Relaxed structures: P6/mmm BaAg5(0001) on R32 Ni3Se2(10-11)

3 cells of BaAg5(0001) on 5 of Ni3Se2(10-11), with [11-20] along [10-1-2]; the film is strained by +1.1% and −1.6% in the plane and +0.4% along its normal. The learned potential PET-MAD placed the film on the substrate, for up to three pairs of terminations. DFT then relaxed up to 6 Å on each side of the interface, with the rest of the substrate held and the rest of the film rigid, and the same atoms of each slab alone.

The interface (45 Ag, 9 Ba, 45 Ni and 30 Se atoms), relaxed in r2SCAN+rVV10:
129
Lattice="4.1416 4.1897 0 -12.6665 8.3793 0 0 0 38.4" pbc="T T F"
Se -7.475 5.054 7.063
Se -3.285 5.054 7.063
Se 0.905 5.054 7.063
Se -11.714 9.243 7.063
Se -7.524 9.243 7.063
Ni -4.183 2.937 7.373
Ni 0.007 2.937 7.373
Ni -8.421 7.127 7.373
Ni -4.231 7.127 7.373
Ni -8.469 11.316 7.373
Ni -1.137 0.894 8.21
Ni -5.375 5.084 8.21
Ni -1.185 5.084 8.21
Ni -9.614 9.273 8.21
Ni -5.424 9.273 8.21
Se -1.207 3.002 9.328
Ni -3.263 4.16 9.303
Ni 0.927 4.161 9.303
Se -9.635 7.192 9.328
Se -5.445 7.192 9.328
Se -1.255 7.192 9.328
Ni -11.691 8.35 9.303
Ni -7.501 8.35 9.303
Ni -3.311 8.35 9.303
Se -9.683 11.381 9.328
Se 1.015 1.037 11.353
Ni -4.282 3.101 11.381
Ni -0.092 3.101 11.381
Se -7.413 5.226 11.353
Se -3.223 5.226 11.353
Se 0.967 5.226 11.353
Ni -8.521 7.29 11.381
Ni -4.331 7.29 11.381
Se -7.461 9.416 11.353
Ni -8.569 11.48 11.381
Ni -1.097 0.988 12.423
Ni -5.335 5.178 12.423
Ni -1.145 5.178 12.423
Ni -9.574 9.367 12.423
Ni -5.384 9.367 12.423
Ni -11.664 8.344 13.44
Se -1.162 3.078 13.504
Se 3.021 3.075 13.475
Ni -3.252 4.153 13.466
Ni 0.946 4.162 13.456
Se -9.576 7.256 13.508
Se -5.4 7.253 13.501
Se -1.223 7.259 13.495
Ni -7.477 8.339 13.453
Ni -3.299 8.346 13.472
Se 1.081 1.097 15.469
Se 1.038 5.263 15.537
Se -7.388 9.459 15.503
Ni -8.518 11.508 15.494
Ni -4.259 3.09 15.55
Ni -0.017 3.149 15.555
Se -7.368 5.246 15.561
Se -3.186 5.188 15.59
Ni -8.466 7.334 15.577
Ni -4.3 7.279 15.56
Ni -0.98 1.048 16.618
Ni -9.51 9.422 16.587
Ni -1.104 5.143 16.661
Ni -5.281 5.193 16.688
Ni -5.316 9.435 16.662
Ni -11.514 8.275 17.48
Ni -3.239 8.279 17.635
Ni -7.429 8.461 17.637
Se -9.536 11.499 17.637
Ni -3.167 3.885 17.7
Ni 1.084 4.243 17.651
Se -5.36 7.33 17.694
Se -1.193 7.253 17.668
Se -0.946 3.073 17.786
Se -9.472 7.319 17.785
Ag -2.643 1.972 19.787
Ag -9.37 9.327 19.809
Ag -6.507 9.756 19.836
Ag 1.046 3.162 20.01
Ag -4.673 4.397 19.97
Ag -3.982 7.459 20.038
Ba -1.551 5.291 20.135
Ba -7.315 6.47 20.099
Ba -12.609 8.343 20.348
Ag -9.93 7.378 22.2
Ag -2.295 8.05 22.25
Ag -5.158 8.749 22.242
Ag -7.888 9.472 22.239
Ag -10.599 10.251 22.243
Ag -0.811 2.599 22.251
Ag -3.604 3.206 22.256
Ag 1.279 4.681 22.29
Ag -4.406 5.959 22.307
Ag -2.433 2.064 24.547
Ag 0.831 2.964 24.523
Ag -4.814 4.352 24.547
Ag -3.917 7.638 24.533
Ag -9.523 9.039 24.517
Ag -6.276 9.95 24.522
Ba -1.546 5.305 24.601
Ba -7.173 6.699 24.588
Ba -8.614 12.287 24.651
Ag -0.82 2.512 26.83
Ag -3.62 3.211 26.83
Ag 1.25 4.605 26.831
Ag -4.353 6.002 26.831
Ag -9.956 7.398 26.831
Ag -2.281 8.098 26.83
Ag -5.081 8.797 26.83
Ag -7.884 9.494 26.83
Ag -10.683 10.193 26.83
Ag -2.453 2.06 29.085
Ag 0.817 2.969 29.085
Ag -4.785 4.366 29.085
Ag -3.914 7.646 29.085
Ag -9.517 9.043 29.085
Ag -6.246 9.952 29.085
Ba -1.55 5.304 29.233
Ba -7.153 6.701 29.233
Ba -8.614 12.287 29.233
Ag -0.823 2.513 31.328
Ag 1.246 4.609 31.327
Ag -4.357 6.005 31.327
Ag -9.959 7.402 31.327
Ag -2.284 8.1 31.328
Ag -7.887 9.496 31.328
Ag -3.624 3.212 31.355
Ag -5.085 8.798 31.355
Ag -10.688 10.195 31.355

The strained slab of P6/mmm BaAg5(0001) alone (45 Ag and 9 Ba atoms), relaxed in r2SCAN+rVV10:
54
Lattice="4.1416 4.1897 0 -12.6665 8.3793 0 0 0 25.6" pbc="T T F"
Ba -1.787 5.012 6.911
Ba -12.576 8.366 6.982
Ba -7.146 6.701 7.156
Ag -2.801 1.857 7.338
Ag 1.094 3.159 7.34
Ag -4.997 3.994 7.324
Ag -3.819 7.697 7.334
Ag -9.339 9.362 7.325
Ag -6.342 9.907 7.334
Ag -0.828 2.515 9.462
Ag -4.383 5.978 9.502
Ag -9.933 7.429 9.509
Ag -3.6 3.238 9.617
Ag -5.088 8.795 9.585
Ag -10.711 10.177 9.614
Ag 1.254 4.608 9.696
Ag -2.304 8.095 9.667
Ag -7.872 9.508 9.657
Ba -1.519 5.341 11.807
Ba -7.16 6.7 11.845
Ba -8.651 12.257 11.823
Ag -2.391 2.11 11.868
Ag 0.743 2.918 11.867
Ag -4.761 4.413 11.869
Ag -3.948 7.608 11.865
Ag -9.549 8.998 11.868
Ag -6.233 9.98 11.863
Ag -0.824 2.513 14.153
Ag -3.623 3.212 14.153
Ag 1.246 4.607 14.154
Ag -4.357 6.003 14.154
Ag -9.96 7.4 14.154
Ag -2.285 8.099 14.153
Ag -5.085 8.798 14.153
Ag -7.887 9.496 14.153
Ag -10.687 10.195 14.153
Ag -2.457 2.061 16.409
Ag 0.813 2.971 16.409
Ag -4.789 4.367 16.409
Ag -3.918 7.648 16.409
Ag -9.521 9.044 16.409
Ag -6.25 9.954 16.409
Ba -1.554 5.306 16.556
Ba -7.157 6.702 16.556
Ba -8.618 12.288 16.556
Ag -0.827 2.515 18.652
Ag -3.628 3.213 18.678
Ag 1.242 4.61 18.65
Ag -4.361 6.007 18.65
Ag -9.963 7.403 18.65
Ag -2.288 8.101 18.652
Ag -5.089 8.8 18.678
Ag -7.891 9.498 18.652
Ag -10.692 10.196 18.678

The interface (45 Ag, 9 Ba, 45 Ni and 30 Se atoms), relaxed in r2SCAN+rVV10:
129
Lattice="4.1416 4.1897 0 -12.6665 8.3793 0 0 0 38.4" pbc="T T F"
Se -7.475 5.054 7.011
Se -3.285 5.054 7.011
Se 0.905 5.054 7.011
Se -11.714 9.243 7.011
Se -7.524 9.243 7.011
Ni -4.183 2.937 7.321
Ni 0.007 2.937 7.321
Ni -8.421 7.127 7.321
Ni -4.231 7.127 7.321
Ni -8.469 11.316 7.321
Ni -1.137 0.894 8.158
Ni -5.375 5.084 8.158
Ni -1.185 5.084 8.158
Ni -9.614 9.273 8.158
Ni -5.424 9.273 8.158
Se -1.207 3.002 9.276
Ni -3.263 4.16 9.251
Ni 0.927 4.161 9.251
Se -9.635 7.192 9.276
Se -5.445 7.192 9.276
Se -1.255 7.192 9.276
Ni -11.691 8.35 9.251
Ni -7.501 8.35 9.251
Ni -3.311 8.35 9.251
Se -9.683 11.381 9.276
Se 1.015 1.037 11.301
Ni -4.282 3.101 11.329
Ni -0.092 3.101 11.329
Se -7.413 5.226 11.301
Se -3.223 5.226 11.301
Se 0.967 5.226 11.301
Ni -8.521 7.29 11.329
Ni -4.331 7.29 11.329
Se -7.461 9.416 11.301
Ni -8.569 11.48 11.329
Ni -1.097 0.988 12.371
Ni -5.335 5.178 12.371
Ni -1.145 5.178 12.371
Ni -9.574 9.367 12.371
Ni -5.384 9.367 12.371
Se -1.176 3.064 13.448
Se 3.019 3.075 13.44
Ni -3.254 4.147 13.42
Ni 0.931 4.156 13.422
Se -9.589 7.266 13.435
Se -5.382 7.262 13.446
Ni -11.674 8.345 13.397
Ni -7.464 8.347 13.389
Ni -3.275 8.347 13.4
Se -1.21 7.253 13.454
Se 1.038 1.051 15.489
Ni -4.278 3.101 15.54
Ni -0.114 3.088 15.52
Se -3.183 5.213 15.519
Se 0.967 5.217 15.524
Se -7.331 5.277 15.471
Ni -8.44 7.331 15.452
Ni -4.23 7.335 15.486
Se -7.377 9.453 15.459
Ni -8.501 11.504 15.476
Ni -9.5 9.385 16.506
Ni -1.069 0.991 16.6
Ni -5.266 5.237 16.618
Ni -1.128 5.154 16.647
Ni -5.298 9.46 16.559
Ni 1.005 3.977 17.542
Ni -7.341 8.309 17.545
Ni -3.229 4.105 17.639
Se -1.238 7.297 17.646
Se -9.445 7.361 17.604
Se -5.235 7.356 17.588
Ni -11.603 8.344 17.628
Ni -3.224 8.467 17.637
Se -9.545 11.427 17.569
Se -1.122 3.053 17.752
Ag 1.353 1.763 19.7
Ag -4.907 5.683 19.686
Ag -7.695 6.461 19.655
Ag -2.06 5.147 19.82
Ag -5.753 8.741 19.845
Ag -4.029 3.011 19.956
Ag 3.488 3.937 19.995
Ag 0.717 4.511 20.018
Ag -10.644 7.298 19.957
Ba -2.894 7.925 21.746
Ba -8.43 9.339 21.85
Ba -1.395 2.416 21.988
Ag -6.115 6.921 22.011
Ag -3.78 4.749 22.107
Ag -5.164 10.294 22.084
Ag 1.887 3.228 22.166
Ag -0.545 5.672 22.18
Ag -11.681 8.536 22.168
Ag -5.663 8.638 24.325
Ag 1.425 1.68 24.426
Ag -4.219 3.103 24.389
Ag 3.493 3.772 24.392
Ag 0.68 4.482 24.387
Ag -2.153 5.188 24.393
Ag -4.949 5.875 24.364
Ag -7.722 6.551 24.352
Ag -10.514 7.251 24.363
Ba -1.398 2.379 26.661
Ag 1.848 3.312 26.661
Ag -3.754 4.708 26.661
Ag -0.503 5.636 26.661
Ag -6.106 7.032 26.661
Ba -2.859 7.965 26.661
Ag -11.708 8.429 26.661
Ba -8.462 9.362 26.661
Ag -5.215 10.294 26.661
Ag 0.679 4.478 28.915
Ag -4.923 5.875 28.915
Ag -10.526 7.271 28.915
Ag 1.404 1.681 28.95
Ag -4.199 3.077 28.95
Ag 3.478 3.782 28.951
Ag -2.125 5.179 28.951
Ag -7.728 6.575 28.951
Ag -5.66 8.663 28.95
Ag 1.803 3.359 31.209
Ag -3.8 4.755 31.209
Ag -0.462 5.604 31.221
Ag -6.065 7.001 31.221
Ag -11.668 8.398 31.221
Ag -5.261 10.342 31.209
Ba -1.399 2.386 31.41
Ba -2.86 7.972 31.41
Ba -8.463 9.369 31.41

The strained slab of P6/mmm BaAg5(0001) alone (45 Ag and 9 Ba atoms), relaxed in r2SCAN+rVV10:
54
Lattice="4.1416 4.1897 0 -12.6665 8.3793 0 0 0 25.6" pbc="T T F"
Ag 3.453 3.754 7.05
Ag 0.651 4.451 7.029
Ag -2.15 5.15 7.05
Ag -4.951 5.848 7.029
Ag -7.753 6.547 7.05
Ag -10.554 7.244 7.029
Ag 1.382 1.658 7.052
Ag -4.221 3.055 7.052
Ag -5.682 8.641 7.052
Ba -1.419 2.357 9.071
Ba -2.88 7.943 9.071
Ba -8.483 9.34 9.071
Ag 1.828 3.293 9.29
Ag -3.775 4.69 9.29
Ag -0.525 5.609 9.29
Ag -6.128 7.005 9.29
Ag -11.73 8.402 9.29
Ag -5.236 10.276 9.29
Ag 1.383 1.658 11.536
Ag -4.22 3.054 11.536
Ag 3.454 3.753 11.538
Ag 0.653 4.451 11.543
Ag -2.149 5.149 11.538
Ag -4.95 5.848 11.543
Ag -7.752 6.546 11.538
Ag -10.553 7.244 11.543
Ag -5.681 8.64 11.536
Ba -1.417 2.355 13.826
Ag 1.829 3.288 13.826
Ag -3.774 4.684 13.826
Ag -0.522 5.612 13.826
Ag -6.125 7.008 13.826
Ba -2.878 7.941 13.826
Ag -11.727 8.405 13.826
Ba -8.481 9.338 13.826
Ag -5.235 10.27 13.826
Ag 1.385 1.657 16.115
Ag -4.218 3.053 16.115
Ag 3.458 3.758 16.115
Ag 0.66 4.454 16.079
Ag -2.144 5.155 16.115
Ag -4.942 5.851 16.079
Ag -7.747 6.551 16.115
Ag -10.545 7.247 16.079
Ag -5.679 8.639 16.115
Ag 1.784 3.335 18.374
Ag -3.819 4.731 18.374
Ag -0.481 5.581 18.386
Ag -6.084 6.977 18.386
Ag -11.687 8.374 18.386
Ag -5.28 10.318 18.374
Ba -1.418 2.362 18.575
Ba -2.879 7.949 18.575
Ba -8.482 9.345 18.575
